BaPt3P (P4mm)

This crystal was built from SrPt3P (P4mm; itself a constructed crystal) by replacing Sr by Ba.

How was it computed?
Our DFT code relaxed the cell in PBEsol, with our DFT code's soft PAW datasets, plane waves to 420 eV, Gaussian smearing of 0.1 eV. A copy was also relaxed with the hybrid HSE06 (our DFT code).

Computing times, on virtual CPUs of a shared AMD EPYC server
Method | k-points | One run
PBEsol (our DFT code) | 10×10×7 | 39 s on 1 CPU
r2SCAN (our DFT code) | 10×10×7 | 49 s on 1 CPU
OFR2 (VASP) | 10×10×7 | not given
HSE06 (our DFT code) | 8×8×6 | 53 s on 4 CPUs
One run is the wall time to compute the 5-atom cell from scratch, at fixed geometry with those k-points, plus any analysis of its bands, orbitals and charges, which differs between methods.

The formation energy's elemental references include orthorhombic P. The plasma energy is the unscreened one, from the bands' slopes on the Fermi surface, which was sampled on a fine grid of its own, and not on the k-mesh. It is not the plasmon's energy, which is shifted by transitions between bands. Among metals that have been measured, Drude fits to optical data mostly come within 10% of such values for simple and noble metals. They are up to about 40% lower for transition metals and their compounds, and lower still for strongly correlated ones. The mean over directions is a root mean square. Spin-orbit coupling can matter with Pt: in tests on metals with 5d elements, it lowered the plasma energy by 5% typically and 17% at most. The product ρλ of resistivity and mean free path follows from the Fermi surface alone, which was sampled on a fine grid of its own, and not on the k-mesh. It assumes one mean free path λ for all electrons, and gives neither ρ nor λ by itself. The smaller it is, the less resistivity a thin film's or wire's surfaces add. As a guide to real films it is rough: among metals that have been measured, fits to resistivity against thickness match it for some, and are larger for most, at times tenfold. The mean over directions is a harmonic one. Spin-orbit coupling can matter with Pt: in tests on W and Pt, it raised ρλ by 10 to 25%. HSE06 tends to make a metal's bands too wide and its moments too large, so a GGA is often nearer to measurement.

Where are the atoms?
data_BaPt3P
_symmetry_space_group_name_H-M 'P4mm'
_symmetry_Int_Tables_number 99
_cell_length_a 4.177
_cell_length_b 4.177
_cell_length_c 5.4
_cell_angle_alpha 90
_cell_angle_beta 90
_cell_angle_gamma 90
loop_
_atom_site_label
_atom_site_fract_x
_atom_site_fract_y
_atom_site_fract_z
P1 0.5 0.5 0.7179
Ba1 0 0 0.0068
Pt1 0.5 0.5 0.1469
Pt2 0 0.5 0.5061

What is known of its stability?
At 0 K, PBEsol finds an imaginary vibration in a supercell of 540 atoms, which may only come from too few k-points, though PBEsol in the program VASP finds no imaginary vibration at the zone centre.

What does the calculation predict?
Property | PBEsol | HSE06
Formation energy (eV/atom) | −0.774 | −0.892
Volume per atom (Å³) | 18.84 | 19.58
Drude plasma energy (mean over directions), in eV | 4.06 | n/a
Resistivity times mean free path, ρλ (mean over directions), in 10⁻¹⁶ Ω m² | 15.1 | n/a

It has no band gap in PBEsol. It has none in HSE06 either. Local-orbital vdW-DF2 in the program SIESTA disagrees on the volume per atom, giving 22.22 Å³.